Relaxed point defects in HfMo2O8 (P-31c)

Each is one defect in a periodic cell, named by the atoms that it adds and removes. Nearby atoms may have rearranged, and its site needn't be the most stable one. Unless it was free, the lattice is the bulk crystal's, which may come from another functional.

As in place of one Mo atom (AsHf6Mo11O48, charge -1), loosely relaxed in r2SCAN+rVV10:
66
Lattice="-5.0343 -8.7196 0 -10.0686 0 0 0 0 -11.401" pbc="T T T"
Hf -5.073 -2.909 -11.134
O -10.873 -7.33 -10.572
O -8.458 -5.775 -10.623
O -10.948 -4.326 -10.564
O -5.898 -7.226 -10.271
O -13.474 -8.707 -10.217
O -0.928 -1.411 -10.229
O -5.945 -4.382 -10.005
O -3.376 -2.916 -9.966
O -5.974 -1.444 -9.978
Mo -11.769 -8.584 -9.673
Mo -6.918 -5.856 -9.731
Mo -11.68 -2.962 -9.676
O -8.496 -8.346 -9.063
O -8.745 -3.138 -9.063
O -12.877 -5.962 -9.036
O -7.176 -5.961 -8.053
O -11.681 -8.332 -7.991
O -11.447 -3.134 -7.998
Mo -8.396 -8.633 -7.385
Mo -13.163 -5.866 -7.355
Mo -8.471 -2.965 -7.388
O -6.702 -2.893 -7.163
O -4.07 -4.389 -7.108
O -4.171 -1.468 -7.073
O -14.191 -7.248 -6.868
O -1.642 -0.082 -6.928
O -9.163 -1.422 -6.828
O -9.188 -7.325 -6.456
O -9.137 -4.353 -6.478
O -11.636 -5.788 -6.439
Hf -5.044 -3 -5.938
Hf -5.041 -8.65 -5.677
Hf -9.884 -5.816 -5.248
O -5.939 -4.463 -4.931
O -3.316 -2.956 -4.816
O -5.851 -1.458 -4.821
O -5.948 -7.216 -4.655
O -13.405 -8.651 -4.505
O -10.867 -1.456 -4.521
O -10.861 -7.305 -4.198
O -10.842 -4.329 -4.184
O -8.199 -5.799 -4.13
As -6.498 -5.756 -3.979
Mo -1.758 -2.853 -3.951
Mo -6.684 -0.134 -3.954
O -3.491 -5.559 -3.54
O -8.07 -2.709 -3.42
O -3.457 -0.415 -3.409
O -5.98 -5.608 -2.399
O -2.017 -2.696 -2.277
O -6.671 -0.423 -2.275
Mo -3.683 -5.734 -1.862
Mo -8.336 -2.874 -1.75
Mo -3.427 -0.089 -1.741
O -9.301 -7.252 -1.508
O -9.294 -4.363 -1.509
O -14.279 -7.367 -1.295
O -12.008 -5.815 -1.335
O -6.776 -8.642 -1.18
O -9.328 -1.509 -1.162
O -4.206 -4.266 -0.95
O -6.792 -2.974 -0.864
O -4.277 -1.365 -0.825
Hf -10.218 -5.805 -0.369
Hf -5.067 -8.696 -0.033

As in place of one Mo atom (AsHf6Mo11O48, charge +1), loosely relaxed in r2SCAN+rVV10:
66
Lattice="-5.0343 -8.7196 0 -10.0686 0 0 0 0 -11.401" pbc="T T T"
Hf -5.076 -2.813 -11.056
Hf -10.109 -0.075 -11.104
O -10.992 -7.253 -10.733
O -11.028 -4.371 -10.733
O -8.395 -5.786 -10.632
O -5.895 -7.23 -10.052
O -5.919 -4.351 -9.984
O -0.909 -1.505 -10.012
O -5.953 -1.365 -9.997
O -13.463 -8.694 -9.929
O -3.381 -2.917 -9.896
Mo -11.712 -8.478 -9.645
Mo -6.892 -5.806 -9.643
Mo -11.695 -3.115 -9.649
O -8.647 -8.22 -9.083
O -12.841 -5.892 -9.095
O -8.728 -3.379 -9.079
O -11.44 -8.174 -7.997
O -7.209 -5.826 -7.977
O -11.445 -3.458 -8.007
Mo -8.421 -8.575 -7.431
Mo -13.16 -5.827 -7.415
Mo -8.443 -3.046 -7.43
O -6.684 -2.84 -7.231
O -1.638 -0.07 -7.154
O -4.085 -4.377 -7.118
O -4.153 -1.437 -7.089
O -14.167 -7.241 -7.005
O -9.183 -1.466 -7.027
O -9.09 -7.291 -6.376
O -11.665 -5.808 -6.428
O -9.082 -4.34 -6.367
Hf -5.029 -2.925 -5.992
Hf -15.094 -8.718 -5.902
Hf -9.978 -5.819 -5.264
O -6.073 -4.432 -5.106
O -6.065 -7.248 -4.953
O -5.866 -1.467 -4.796
O -3.391 -3.028 -4.726
O -10.897 -1.467 -4.719
O -13.457 -8.622 -4.635
As -6.624 -5.804 -4.353
O -10.915 -7.334 -4.204
O -10.932 -4.326 -4.19
O -8.261 -5.805 -4.022
Mo -1.77 -2.799 -3.986
Mo -6.768 -0.151 -3.983
O -8.157 -2.53 -3.387
O -3.212 -0.411 -3.382
O -4.345 -5.701 -3.232
O -5.769 -5.704 -2.747
O -1.918 -2.604 -2.295
O -6.827 -0.386 -2.291
O -11.817 -5.804 -1.667
Mo -8.26 -2.759 -1.707
Mo -3.254 -0.142 -1.706
Mo -3.489 -5.793 -1.55
O -9.168 -7.319 -1.486
O -9.177 -4.277 -1.485
O -6.634 -8.633 -1.035
O -6.632 -3.007 -0.978
O -9.19 -1.441 -0.919
O -4.159 -1.442 -0.861
O -14.113 -7.248 -0.792
O -4.043 -4.403 -0.681
Hf -10.019 -5.802 -0.4

As in place of one Mo atom (AsHf6Mo11O48, atomic moments summing to 0.8 μB), loosely relaxed in r2SCAN+rVV10:
66
Lattice="-5.0343 -8.7196 0 -10.0686 0 0 0 0 -11.401" pbc="T T T"
Hf -5.058 -2.875 -11.159
Hf -0.023 -0.027 -11.187
O -10.944 -7.288 -10.696
O -8.4 -5.804 -10.661
O -10.96 -4.359 -10.684
O -5.906 -7.251 -10.062
O -0.902 -1.483 -10.072
O -13.44 -8.711 -10.011
O -5.91 -4.375 -10.043
O -3.369 -2.929 -9.984
O -5.933 -1.425 -10.032
Mo -11.691 -8.548 -9.671
Mo -6.902 -5.815 -9.68
Mo -11.685 -3.077 -9.673
O -8.655 -8.282 -9.061
O -12.825 -5.843 -9.052
O -8.693 -3.324 -9.061
O -11.474 -8.255 -8.011
O -7.229 -5.815 -8.014
O -11.468 -3.363 -8.012
Mo -8.443 -8.599 -7.398
Mo -13.152 -5.813 -7.375
Mo -8.451 -3.017 -7.4
O -4.086 -4.368 -7.062
O -6.693 -2.859 -7.135
O -1.656 -0.049 -7.095
O -14.164 -7.236 -6.997
O -4.159 -1.456 -7.03
O -9.184 -1.438 -7
O -9.147 -7.299 -6.39
O -11.655 -5.803 -6.401
O -9.136 -4.321 -6.383
Hf -5.037 -8.671 -5.86
Hf -5.038 -2.955 -5.902
Hf -9.938 -5.81 -5.224
O -6.012 -7.225 -4.865
O -6.003 -4.425 -4.931
O -3.357 -2.998 -4.697
O -10.867 -1.465 -4.697
O -5.84 -1.445 -4.741
O -13.429 -8.629 -4.647
O -10.898 -7.31 -4.16
O -10.901 -4.319 -4.15
O -8.233 -5.806 -4.076
As -6.545 -5.806 -4.149
Mo -1.741 -2.792 -3.955
Mo -6.758 -0.123 -3.957
O -3.907 -5.782 -3.426
O -8.186 -2.554 -3.424
O -3.212 -0.387 -3.421
O -5.997 -5.767 -2.508
O -1.89 -2.559 -2.269
O -6.86 -0.377 -2.271
Mo -3.539 -5.803 -1.707
Mo -8.308 -2.781 -1.744
Mo -3.282 -0.125 -1.743
O -11.84 -5.814 -1.575
O -9.194 -7.304 -1.525
O -9.208 -4.307 -1.516
O -6.682 -8.63 -1.041
O -6.693 -2.988 -0.994
O -9.256 -1.467 -0.983
O -14.202 -7.272 -0.925
O -4.129 -4.346 -0.896
O -4.213 -1.416 -0.92
Hf -10.077 -5.813 -0.418
